Relaxed structures: amorphous SiO2/HfO2 with an oxide layer of 75% Pa and 25% Sc

Each slab has the added oxide between SiO2 below and HfO2 above. Learned potentials melted, quenched and relaxed it. DFT then relaxed only its middle, for up to 12 steps.

A slab (Hf24O114Pa6Sc2Si24), relaxed in r2SCAN:
170
Lattice="10.5 0 0 0 10.5 0 0 0 30" pbc="T T F"
O 10.183 8.895 5.371
O 0.717 1.18 5.595
O 9.416 6.224 5.643
O 10.373 3.712 5.72
O 7.665 4.291 5.992
O 4.187 0.811 6.089
O 5.076 3.48 6.134
Si 9.2 7.764 6.137
Si 0.645 10.102 6.067
O 7.568 8.087 6.191
O 2.205 9.547 6.222
O 2.51 2.918 6.271
Si 9.216 4.729 6.296
Si 0.905 2.618 6.397
O 4.89 8.663 6.544
Si 3.995 2.358 6.663
Si 6.223 4.49 6.74
O 5.842 6.102 6.702
Si 3.746 9.859 6.763
Si 6.169 7.696 7
O 10.27 10.38 7.4
O 9.73 7.758 7.672
O 9.373 4.705 7.926
O 0.59 2.769 8.017
O 4.166 2.169 8.284
O 6.368 3.982 8.268
Si 9.988 9.17 8.414
O 3.679 10.112 8.383
O 6.127 0.39 8.565
O 6.428 7.874 8.624
Si 10.389 3.931 8.939
Si 4.596 0.791 9.046
O 0.977 9.071 9.034
O 8.571 9.499 9.091
Si 6.893 9.463 9.172
O 1.022 4.89 9.558
Si 6.188 4.067 9.877
O 9.601 3.153 10.075
O 6.496 5.575 10.322
O 1.729 0.684 10.637
O 4.678 1.041 10.634
O 7.116 2.918 10.558
O 4.768 3.644 10.619
Si 1.385 9.541 10.562
O 6.644 9.518 10.767
O 8.641 0.794 11.021
Si 8.571 2.401 11.04
O 2.669 8.597 10.95
Si 1.315 4.936 11.147
O 2.644 5.845 11.392
Si 4.734 2.354 11.609
O 1.33 3.346 11.637
O 0.178 9.262 11.636
Si 6.322 6.41 11.711
O 4.876 7.223 11.689
O 0.047 5.781 11.753
Si 3.262 7.322 11.791
O 7.65 7.365 11.821
Si 1.761 1.769 11.883
Pa 8.28 9.463 12.097
O 3.292 2.112 12.4
O 8.936 2.867 12.539
O 6.227 5.335 12.922
O 5.559 2.435 13.012
O 1.255 0.905 13.152
Si 10.274 6.205 13.283
O 2.741 7.642 13.316
O 4.471 9.954 13.539
O 8.627 0.498 13.64
O 9.852 7.784 13.665
O 6.927 8.67 13.934
Si 8.874 2.103 13.98
O 9.13 5.386 14.057
O 1.138 5.742 14.074
Pa 1.118 9.357 14.111
Hf 6.248 4.142 14.491
Si 5.485 9.107 14.54
Pa 4.028 1.272 14.632
O 10.244 2.463 14.824
O 7.682 2.826 14.811
Sc 8.221 7.134 15.091
Hf 2.797 6.601 15.168
O 4.704 7.881 15.308
O 2.448 0.07 15.364
O 4.459 5.31 15.447
Sc 0.096 4.513 15.481
O 5.696 10.438 15.546
O 4.958 2.866 15.575
O 6.968 5.702 15.613
O 1.592 8.08 15.617
O 10.365 10.212 15.555
O 2.01 5.031 16.23
O 2.618 2.364 16.306
O 9.7 6.229 16.36
O 7.048 8.177 16.628
Pa 0.726 1.246 16.707
Hf 3.629 4.054 16.911
Hf 5.657 6.642 16.879
O 0.003 3.308 17.169
Hf 6.36 10.009 17.482
O 3.78 6.697 17.698
O 5.511 4.582 17.813
Si 9.371 6.014 17.905
O 4.488 9.821 17.929
O 8.267 4.833 18.118
O 6.627 1.31 18.156
O 1.363 10.476 18.325
O 9.634 1.261 18.403
O 9.103 7.414 18.631
O 0.058 5.386 18.849
Hf 9.541 3.289 18.915
O 3.044 4.421 18.86
O 6.533 6.789 18.909
O 3.391 1.831 19.339
Hf 6.556 4.806 19.434
O 7.124 9.593 19.374
Hf 3.404 6.572 19.696
O 1.83 7.942 19.704
Pa 3.428 10.007 19.702
Hf 10.432 0.031 19.914
O 7.646 3.12 19.893
O 0.642 2.865 20.003
Hf 6.97 1.142 20.105
O 4.408 8.252 20.127
Hf 7.704 7.846 20.172
Hf 0.162 6.923 20.276
O 9.64 8.752 20.437
Pa 2.605 3.238 20.485
O 4.97 5.317 20.644
O 1.69 0.341 20.85
O 5.181 0.512 20.797
O 8.772 0.698 20.835
O 1.809 5.574 20.825
O 8.658 6.063 20.795
O 3.459 1.866 22.443
O 6.958 1.864 22.444
O 10.465 1.868 22.445
O 3.458 7.116 22.442
O 6.962 7.112 22.439
O 10.47 7.118 22.442
O 3.456 4.588 22.64
O 6.958 4.586 22.636
O 10.459 4.589 22.636
O 3.46 9.839 22.643
O 6.959 9.836 22.637
O 10.461 9.839 22.642
Hf 1.71 0.454 22.929
Hf 5.209 0.452 22.928
Hf 8.709 0.451 22.928
Hf 1.708 5.705 22.926
Hf 5.207 5.701 22.922
Hf 8.708 5.701 22.924
Hf 3.455 3.116 24.028
Hf 6.956 3.115 24.028
Hf 10.459 3.118 24.029
Hf 3.46 8.365 24.028
Hf 6.959 8.362 24.026
Hf 10.462 8.367 24.03
O 1.709 1.824 24.401
O 5.207 1.819 24.401
O 8.705 1.819 24.4
O 5.207 4.26 24.449
O 1.709 7.072 24.402
O 5.21 7.067 24.395
O 8.71 7.069 24.395
O 1.705 4.266 24.455
O 8.707 4.262 24.451
O 1.711 9.514 24.458
O 5.211 9.509 24.453
O 8.707 9.511 24.454

A slab (Hf24O114Pa6Sc2Si24), relaxed in r2SCAN:
170
Lattice="10.5 0 0 0 10.5 0 0 0 30" pbc="T T F"
O 1.71 0.561 5.497
O 2.025 3.406 5.624
O 8.828 3.955 5.935
O 2.77 6.049 5.887
O 9.518 6.581 5.877
O 4.935 7.755 6
O 2.35 8.626 6.005
O 10.242 9.147 5.971
Si 1.447 2 6.218
O 10.325 1.927 6.34
Si 1.227 9.735 6.34
O 7.623 1.511 6.445
Si 3.375 7.465 6.455
Si 2.111 4.739 6.6
O 7.717 8.217 6.551
Si 8.882 2.516 6.712
Si 9.522 5.212 6.719
Si 9.323 7.994 6.659
Si 6.15 8.318 6.971
O 0.576 4.932 7.099
O 5.924 9.937 7.064
Si 6.875 0.625 7.611
O 2.175 1.933 7.675
O 3.033 4.495 7.896
O 1.116 10.161 7.93
O 8.635 5.38 8.087
O 3.365 7.484 8.08
O 9.944 7.774 8.165
O 8.842 2.826 8.31
O 5.944 7.46 8.351
O 8.086 10.448 8.457
O 5.98 1.523 8.604
Si 1.67 0.915 8.827
Si 8.258 4.146 9.062
Si 4.543 7.228 9.17
Si 9.075 9.056 9.153
O 6.67 3.954 9.285
Si 3.22 4.441 9.488
O 0.509 1.825 9.642
Si 5.732 2.679 9.696
O 4.221 3.201 9.8
O 2.819 0.713 9.933
O 4.086 5.803 9.859
O 8.305 7.984 10.128
O 9.433 4.134 10.233
O 1.738 4.157 10.168
O 4.502 8.402 10.243
O 10.028 9.877 10.158
Si 0.356 3.3 10.451
O 6.196 2.072 11.12
Si 2.965 0.85 11.578
Si 8.724 7.446 11.617
Si 4.807 8.954 11.71
O 10.22 6.842 11.773
O 0.104 2.665 11.929
O 6.38 9.185 11.905
O 4.209 10.407 11.927
Pa 10.094 0.579 11.966
O 1.595 0.14 12.097
O 7.601 6.33 12.054
O 3.176 2.197 12.416
O 2.28 6.128 12.466
O 8.761 8.872 12.536
O 5.082 5.425 12.569
Si 6.669 2.143 12.651
O 7.726 0.788 12.77
O 4.235 7.908 12.763
O 7.155 3.717 12.905
Si 6.681 5.34 13.004
Si 3.803 6.375 13.037
Si 0.86 6.85 12.981
Si 7.372 9.605 13.101
O 1.176 8.383 13.35
O 5.704 1.83 13.876
O 10.267 0.47 13.967
Sc 3.717 2.019 14.34
O 0.206 6.154 14.291
O 6.874 5.787 14.532
O 6.985 9.049 14.516
O 3.684 6.315 14.632
O 3.017 0.255 14.71
Hf 1.332 9.852 14.712
O 4.64 3.5 15.502
O 8.353 2.46 15.894
Pa 6.473 3.07 15.923
O 9.028 8.145 15.995
O 1.514 8.305 16.104
Hf 10.453 6.744 16.177
Pa 7.13 7.364 16.159
O 1.603 2.966 16.402
O 0.815 0.353 16.451
Pa 3.498 7.21 16.491
O 5.25 8.568 16.485
O 5.501 1.141 16.562
Sc 10.329 2.147 16.563
O 8.682 5.668 16.574
O 1.801 5.802 16.569
O 5.331 5.982 16.775
Hf 1.837 4.269 17.827
O 10.271 3.705 18.089
O 3.304 8.878 18.137
Pa 5.307 10.29 18.076
O 6.846 3.81 18.161
O 7.261 8.981 18.167
O 3.753 3.698 18.269
O 3.402 0.997 18.43
O 10.403 6.372 18.36
Pa 1.589 10.278 18.408
O 7.135 1.042 18.545
O 10.188 1.196 18.462
O 3.467 6.285 18.536
O 7.046 6.388 18.534
O 10.313 9.061 18.48
Hf 8.745 5.126 18.621
Hf 5.226 5.119 18.754
Hf 8.697 10.261 18.976
O 1.71 3.549 19.813
O 5.228 8.87 19.837
Hf 3.537 2.432 19.936
Hf 6.926 2.48 19.983
Hf 10.432 2.547 19.995
Hf 0.015 7.599 20.001
Hf 3.377 7.683 20.009
Hf 6.963 7.758 20.008
O 8.663 3.641 20.085
O 1.724 8.913 20.117
O 5.264 3.667 20.247
O 5.218 1.138 20.343
O 1.618 1.105 20.365
O 8.777 6.322 20.397
O 5.231 6.385 20.433
O 8.649 8.878 20.394
O 8.717 1.119 20.516
O 1.696 6.456 20.502
O 3.453 2.27 22.101
O 6.953 2.277 22.107
O 10.447 2.274 22.096
O 3.462 7.518 22.097
O 6.968 7.525 22.101
O 10.452 7.52 22.092
O 3.458 4.991 22.297
O 6.957 4.998 22.304
O 10.457 4.992 22.293
O 3.46 10.243 22.289
O 6.958 10.247 22.296
O 10.455 10.246 22.286
Hf 1.706 0.858 22.575
Hf 5.208 0.861 22.587
Hf 8.706 0.865 22.581
Hf 1.707 6.104 22.579
Hf 5.208 6.109 22.586
Hf 8.71 6.113 22.583
Hf 3.454 3.52 23.689
Hf 6.955 3.527 23.693
Hf 10.454 3.521 23.685
Hf 3.46 8.772 23.679
Hf 6.963 8.775 23.685
Hf 10.458 8.774 23.675
O 1.699 2.224 24.05
O 1.708 7.477 24.045
O 5.201 2.227 24.063
O 8.707 2.232 24.059
O 1.705 4.668 24.113
O 5.202 4.67 24.117
O 8.707 4.675 24.114
O 5.213 7.478 24.056
O 8.718 7.481 24.058
O 1.709 9.918 24.1
O 5.208 9.918 24.109
O 8.711 9.925 24.107

A slab (Hf24O114Pa6Sc2Si24), relaxed in r2SCAN:
170
Lattice="10.5 0 0 0 10.5 0 0 0 30" pbc="T T F"
O 8.546 9.016 5.379
O 9.991 1.163 5.576
O 8.214 6.169 5.609
O 1.482 3.083 6.005
O 9.409 3.753 6.022
Si 7.879 7.685 6.143
Si 9.007 10.452 6.131
O 6.736 4.058 6.205
O 7.59 0.715 6.348
O 2.165 5.665 6.288
O 6.249 7.796 6.298
Si 10.462 2.546 6.365
Si 8.198 4.75 6.452
O 4.088 3.887 6.625
O 3.49 7.952 6.592
Si 2.477 4.132 6.773
O 5.176 10.099 6.814
Si 4.969 8.501 7.036
Si 2.273 7.023 7.186
O 0.841 7.789 7.236
Si 5.566 3.624 7.254
Si 6.334 0.602 7.366
O 9.816 9.944 7.456
O 5.664 2.043 7.566
O 8.616 7.689 7.581
O 10.492 2.224 7.948
Si 10.016 8.405 7.957
O 8.33 4.993 8.069
O 2.137 4.033 8.358
O 4.992 8.235 8.625
O 6.987 0.029 8.731
O 5.89 4.426 8.652
O 2.608 6.528 8.711
Si 1.063 2.911 9.042
Si 7.31 4.896 9.333
O 10.201 8.312 9.547
O 6.865 6.465 9.71
O 1.846 1.768 9.921
Si 5.547 7.358 9.89
O 0.133 3.718 10.083
Si 2.795 6.464 10.287
Si 7.165 0.371 10.358
O 7.971 4.316 10.63
O 4.362 6.49 10.577
O 7.774 1.835 10.663
O 2.218 5.075 10.828
O 3.319 10.27 10.822
Si 0.276 7.675 10.902
O 1.904 7.728 10.872
O 5.711 8.566 10.928
O 10.317 6.132 11.096
O 8.186 9.817 11.058
Si 0.672 4.749 11.198
O 5.794 0.447 11.257
Si 2.564 1.165 11.254
Si 4.73 9.731 11.474
Si 7.46 3.138 11.606
O 3.705 2.107 11.842
O 5.883 3.403 11.834
O 10.191 8.54 12.154
Si 8.67 9.095 12.412
O 1.537 0.963 12.54
O 0.758 4.112 12.666
Si 4.766 2.808 12.842
O 4.293 9.149 12.917
O 8.218 3.22 13.007
O 7.673 7.989 13.003
O 2.313 6.526 13.099
O 3.835 3.928 13.581
O 8.782 10.157 13.692
O 5.529 1.87 13.945
O 6.828 5.557 13.947
Pa 2.772 8.261 14.1
Si 1.688 1.057 14.18
Pa 2.01 4.736 14.27
O 3.053 0.287 14.589
O 4.433 7.006 14.626
Sc 7.151 0.941 14.692
Hf 8.31 4.373 14.7
O 0.571 0.055 14.829
Pa 6.553 7.375 14.755
O 1.543 2.511 14.924
O 10.24 5.159 14.868
Si 9.635 9.887 15.144
O 6.089 9.669 15.174
O 8.613 2.488 15.398
O 1.847 6.678 15.486
O 9.954 8.349 15.534
O 8.277 6.193 15.981
O 8.592 0.104 16.124
O 3.446 8.776 16.084
Hf 4.485 0.094 16.15
O 3.674 4.728 16.214
O 6.86 4.102 16.352
Hf 10.385 6.537 16.408
O 6.273 1.546 16.635
O 3.598 1.94 16.581
Sc 3.73 6.77 16.729
O 5.862 6.732 16.808
Hf 4.989 3.429 16.954
O 0.835 4.431 17.107
Hf 8.259 1.966 17.253
Pa 1.671 2.687 17.441
O 10.405 1.383 17.616
Hf 7.296 5.62 17.775
O 1.439 7.026 17.843
O 4.371 10.39 18.103
O 9.17 6.625 18.207
O 8.598 3.708 18.417
O 3.368 3.475 18.551
O 5.759 4.351 18.69
O 3.936 7.247 18.733
O 8.332 0.453 18.754
O 1.893 0.353 19.211
O 6.892 6.978 19.466
Pa 10.455 0.458 19.665
O 0.607 2.602 19.693
Pa 1.901 7.123 19.765
O 0.228 8.603 19.796
Hf 3.943 0.253 19.94
O 5.675 1.73 19.952
Hf 9.659 3.91 20.147
O 0.41 5.681 20.138
Hf 9.015 7.299 20.075
Hf 4.499 3.64 20.171
Hf 5.17 7.556 20.228
O 5.702 9.472 20.228
Hf 7.129 0.414 20.315
O 8.63 1.997 20.75
O 3.596 5.562 20.687
O 3.239 8.878 20.696
O 8.365 9.165 20.738
O 3.324 2.07 20.762
O 8.457 5.465 20.779
O 4.635 0.292 22.336
O 9.887 0.295 22.345
O 4.634 3.796 22.338
O 9.884 3.798 22.345
O 4.636 7.295 22.336
O 9.886 7.294 22.344
O 2.107 0.3 22.536
O 7.359 0.302 22.536
O 2.106 3.799 22.533
O 7.358 3.801 22.536
O 2.108 7.298 22.535
O 7.36 7.301 22.538
Hf 3.221 2.05 22.821
Hf 8.473 2.05 22.828
Hf 3.222 5.549 22.821
Hf 8.474 5.55 22.83
Hf 3.223 9.049 22.821
Hf 8.475 9.05 22.829
Hf 0.639 0.299 23.928
Hf 5.886 0.298 23.921
Hf 0.639 3.799 23.927
Hf 5.887 3.799 23.922
Hf 0.639 7.298 23.927
Hf 5.887 7.299 23.923
O 4.592 2.047 24.291
O 7.033 2.05 24.349
O 1.785 2.05 24.349
O 9.843 2.05 24.301
O 1.786 5.548 24.348
O 7.033 5.549 24.35
O 4.594 5.551 24.293
O 9.844 5.551 24.303
O 4.593 9.047 24.294
O 9.845 9.046 24.302
O 1.785 9.05 24.348
O 7.033 9.052 24.349

A slab (Hf24O114Pa6Sc2Si24), relaxed in r2SCAN:
170
Lattice="10.5 0 0 0 10.5 0 0 0 30" pbc="T T F"
O 1.194 2.421 5.427
O 9.444 0.815 5.787
O 1.853 4.984 5.81
O 3.773 2.955 5.852
O 1.628 7.661 5.905
Si 2.246 3.444 6.145
O 3.962 6.274 6.131
O 5.391 8.342 6.061
O 7.312 9.922 6.086
O 5.031 0.62 6.201
Si 0.433 1.247 6.249
O 1.341 10.381 6.206
O 9.752 8.802 6.375
Si 2.404 6.354 6.5
O 6.418 5.698 6.632
Si 0.856 8.887 6.643
Si 8.786 10.09 6.638
Si 5.823 9.786 6.675
Si 4.861 2.137 6.759
O 6.269 3.005 6.771
Si 5.295 6.881 6.774
Si 6.443 4.4 7.624
O 2.088 3.343 7.744
O 0.125 1.775 7.752
O 2.34 6.485 8.129
O 1.108 8.76 8.241
O 4.353 1.982 8.31
O 5.719 9.681 8.303
O 8.699 10.322 8.254
O 5.27 7.155 8.376
O 5.158 4.375 8.62
Si 0.986 2.712 8.732
O 7.704 4.504 8.655
Si 1.553 7.498 9.142
Si 5.941 8.342 9.232
O 7.556 8.334 9.338
O 0.121 3.906 9.379
Si 4.557 3.12 9.469
O 0.309 6.607 9.615
Si 8.296 9.763 9.659
O 1.457 1.786 10.036
Si 7.825 4.655 10.308
O 7.451 0.447 10.378
O 5.626 2.41 10.425
O 3.367 3.699 10.404
Si 0.148 5.181 10.357
O 2.376 7.949 10.431
O 9.527 9.299 10.567
O 5.586 8.176 10.809
O 7.967 3.136 10.877
O 9.155 5.328 10.91
O 6.674 5.666 10.944
Si 7.001 1.862 11.056
Si 1.873 1.163 11.511
O 1.279 4.926 11.469
O 1.485 10.081 11.589
O 3.511 1.121 11.679
Si 2.818 4.473 11.742
Si 6.531 7.111 11.71
O 3.662 5.854 11.85
Si 1.756 8.534 11.807
Si 9.352 8.612 12.018
O 8.007 7.685 12.089
O 0.316 7.895 12.284
O 6.704 1.495 12.588
O 1.253 1.817 12.86
O 2.939 8.165 12.917
O 5.573 7.076 13.035
O 9.105 9.844 13.026
Si 3.956 6.818 13.091
Pa 4.91 0.526 13.174
O 2.952 3.741 13.156
O 3.034 0.046 14.246
O 5.852 9.84 14.423
O 4.546 2.092 14.623
O 3.561 6.312 14.552
Si 9.172 9.88 14.631
Pa 2.324 2.368 14.748
O 0.025 9.047 15.05
O 9.093 0.842 15.255
O 8.103 8.834 15.29
Pa 2.195 9.01 15.471
O 8.74 5.761 15.914
O 1.305 0.711 15.957
O 4.251 8.453 16.01
O 1.788 3.938 16.087
O 7.432 3.1 16.235
O 5.333 4.534 16.32
Hf 4.502 6.353 16.307
Hf 6.26 9.16 16.336
O 1.229 7.407 16.447
O 6.43 7.021 16.517
Sc 5.324 2.424 16.585
Pa 9.478 7.486 16.733
O 6.552 0.64 16.785
Hf 8.339 1.464 16.982
O 3.326 1.894 16.982
Hf 7.253 4.949 17.007
O 2.308 9.395 17.646
O 3.128 6.211 17.724
O 7.936 8.864 17.755
Pa 1.677 0.878 18.047
Hf 1.756 4.554 18.032
O 9.868 0.685 18.23
O 0.237 5.935 18.334
O 10.355 8.679 18.312
O 8.266 6.142 18.433
O 5.505 9.106 18.389
O 0.851 2.814 18.525
O 8.48 2.898 18.517
O 5.721 2.581 18.586
O 5.735 5.901 18.61
Hf 1.588 7.623 18.818
Hf 6.885 7.633 19.003
O 3.316 3.881 19.139
O 3.216 0.659 19.646
O 2.139 5.893 19.898
O 3.212 8.155 19.854
Hf 9.928 2.469 20.018
Pa 4.142 5.854 19.978
Hf 9.501 9.678 20.01
Sc 4.204 2.394 20.099
Hf 7.056 2.623 20.056
Hf 4.521 9.625 20.058
Hf 9.493 5.826 20.163
O 8.343 0.989 20.316
O 8.37 7.939 20.301
O 0.468 0.704 20.532
O 8.299 4.206 20.532
O 0.427 7.842 20.549
O 5.659 0.907 20.627
O 0.311 4.276 20.594
O 5.629 7.782 20.62
O 5.526 4.073 20.676
O 4.433 2.53 22.242
O 9.683 2.531 22.241
O 4.432 6.033 22.241
O 9.682 6.033 22.239
O 4.432 9.53 22.24
O 9.682 9.533 22.239
O 1.711 2.524 22.437
O 6.961 2.525 22.438
O 1.711 6.022 22.436
O 6.961 6.023 22.439
O 1.711 9.524 22.436
O 6.96 9.524 22.436
Hf 0.597 0.774 22.725
Hf 5.848 0.773 22.724
Hf 0.598 4.274 22.725
Hf 5.848 4.275 22.726
Hf 0.598 7.774 22.723
Hf 5.848 7.774 22.725
Hf 3.183 2.523 23.827
Hf 8.434 2.524 23.826
Hf 3.183 6.023 23.826
Hf 8.434 6.024 23.825
Hf 3.184 9.522 23.825
Hf 8.434 9.524 23.825
O 4.479 0.775 24.197
O 7.289 0.774 24.249
O 9.729 0.779 24.198
O 4.479 4.278 24.197
O 9.729 4.279 24.195
O 2.038 7.772 24.249
O 4.479 7.778 24.198
O 9.729 7.779 24.195
O 2.039 0.773 24.251
O 2.038 4.273 24.251
O 7.288 4.274 24.253
O 7.289 7.774 24.25

A slab (Hf24O114Pa6Sc2Si24), relaxed in r2SCAN:
170
Lattice="10.5 0 0 0 10.5 0 0 0 29" pbc="T T F"
O 4.05 3.231 5.03
O 6.595 4.036 5.102
O 1.349 4.02 5.282
O 7.47 6.649 5.293
O 6.12 1.372 5.439
O 5.039 7.69 5.448
O 3.249 5.728 5.513
Si 5.555 2.891 5.614
O 6.96 9.418 5.649
O 9.084 4.483 5.701
Si 2.902 4.169 5.762
Si 7.578 5.099 5.867
Si 6.583 7.89 5.929
O 8.576 0.774 6.121
Si 0.034 3.964 6.267
Si 3.808 7.034 6.277
Si 7.029 0.372 6.375
O 2.605 8.134 6.386
O 0.534 10.145 6.619
O 0.008 2.388 6.654
Si 9.966 0.881 6.931
O 5.448 2.96 7.221
Si 1.488 8.949 7.272
O 2.979 3.756 7.354
O 6.995 5.216 7.402
O 0.316 5.029 7.458
O 6.71 7.757 7.553
O 4.504 6.445 7.651
O 0.514 7.755 7.828
O 6.599 0.377 8
Si 6.077 6.374 8.12
Si 4.164 3.02 8.178
O 2.411 9.719 8.358
O 9.461 0.794 8.461
Si 0.559 6.25 8.469
O 3.743 1.508 8.586
Si 2.648 0.542 9.293
O 9.672 6.163 9.429
O 1.841 6.113 9.484
Si 7.08 10.265 9.478
O 9.747 3.469 9.634
O 4.364 3.853 9.562
O 1.3 1.303 9.693
O 6.143 6.43 9.701
O 8.294 9.154 9.76
O 5.712 9.498 9.969
Si 9.307 4.832 10.322
O 7.614 1.021 10.375
Pa 9.747 1.461 10.366
O 3.559 7.891 10.473
O 7.734 4.689 10.707
O 3.338 10.49 10.666
Si 2.179 7.066 10.808
Si 4.37 9.253 10.796
O 0.83 7.974 10.913
Si 6.618 5.792 11.091
Si 4.354 3.804 11.171
Pa 9.321 8.329 11.48
O 5.303 2.598 11.664
O 5.245 5.131 11.713
O 10.103 5.073 11.72
O 10.311 10.271 11.689
O 3.045 3.86 12.099
O 7.297 6.876 12.065
O 0.106 2.245 12.326
O 2.425 6.364 12.252
O 4.837 9.244 12.383
O 7.99 9.26 12.588
Si 5.528 2.283 13.227
O 7.07 1.821 13.313
Pa 0.493 4.018 13.326
O 4.473 1.13 13.585
Sc 6.65 8.188 13.569
O 0.051 8.578 13.72
Si 4.189 10.063 13.651
Pa 0.597 0.211 13.753
Pa 3.776 5.503 13.798
O 2.615 9.871 13.847
O 5.141 6.892 13.855
O 10.487 5.918 14.201
O 9.154 0.675 14.347
O 5.257 3.488 14.316
O 9.099 3.324 14.405
Si 8.182 1.956 14.461
O 1.298 2.039 14.636
O 2.25 4.356 14.72
O 5.204 9.476 14.806
O 7.928 7.9 15.172
O 2.58 7.098 15.278
Pa 0.392 7.406 15.52
O 7.484 2.129 15.914
O 4.657 5.375 16.029
O 0.34 9.725 16.091
Hf 1.563 3.155 16.393
O 0.155 4.469 16.404
Hf 5.402 3.467 16.462
O 4.964 1.473 16.568
Sc 8.948 3.449 16.649
Si 7.471 8.059 16.695
Hf 5.376 10.136 16.717
O 10.466 1.766 16.81
Hf 3.971 7.117 16.77
O 5.885 7.789 16.924
O 3.424 3.446 17.19
O 7.394 9.695 17.165
Si 0.161 0.261 17.321
O 7.134 4.192 17.364
O 3.68 9.293 17.389
O 0.972 7.209 17.516
O 8.49 7.259 17.654
O 1.462 0.075 18.356
O 1.438 3.122 18.523
O 3.4 6.549 18.491
O 9.497 10.433 18.484
O 9.104 3.222 18.694
O 5.29 3.33 18.85
O 5.494 10.346 18.911
Hf 3.497 10.22 19.233
Hf 7.488 10.3 19.188
Hf 3.346 3.412 19.255
Hf 7.194 3.54 19.31
Hf 1.623 6.818 19.378
O 10.441 5.567 19.576
Hf 8.918 6.882 19.583
Hf 0.122 3.459 19.918
O 10.452 8.179 19.889
O 3.082 1.536 19.99
O 7.504 1.597 20.074
O 7.694 5.266 20.135
O 7.748 8.597 20.109
O 2.388 8.795 20.112
Hf 0.376 10.167 20.061
O 2.348 4.943 20.18
O 0.232 1.571 20.491
O 3.914 3.347 21.773
O 9.163 3.348 21.768
O 3.911 6.845 21.767
O 9.161 6.846 21.761
O 3.916 10.35 21.772
O 9.165 10.351 21.766
O 1.383 3.348 21.967
O 6.633 3.345 21.966
O 1.38 6.848 21.956
O 6.631 6.847 21.955
O 1.386 10.35 21.966
O 6.633 10.346 21.963
Hf 7.747 5.097 22.245
Hf 2.497 8.597 22.248
Hf 7.747 8.596 22.243
Hf 2.5 1.599 22.257
Hf 7.749 1.597 22.25
Hf 2.497 5.099 22.251
Hf 10.408 6.847 23.348
Hf 5.161 3.346 23.358
Hf 10.408 3.347 23.356
Hf 5.16 6.845 23.351
Hf 5.162 10.344 23.357
Hf 10.411 10.346 23.354
O 3.863 1.6 23.737
O 9.112 1.599 23.728
O 3.861 5.1 23.728
O 9.11 5.102 23.724
O 3.863 8.595 23.723
O 9.112 8.598 23.718
O 1.054 1.598 23.78
O 6.306 1.594 23.777
O 1.053 5.1 23.774
O 6.305 5.098 23.772
O 1.055 8.594 23.773
O 6.307 8.593 23.773
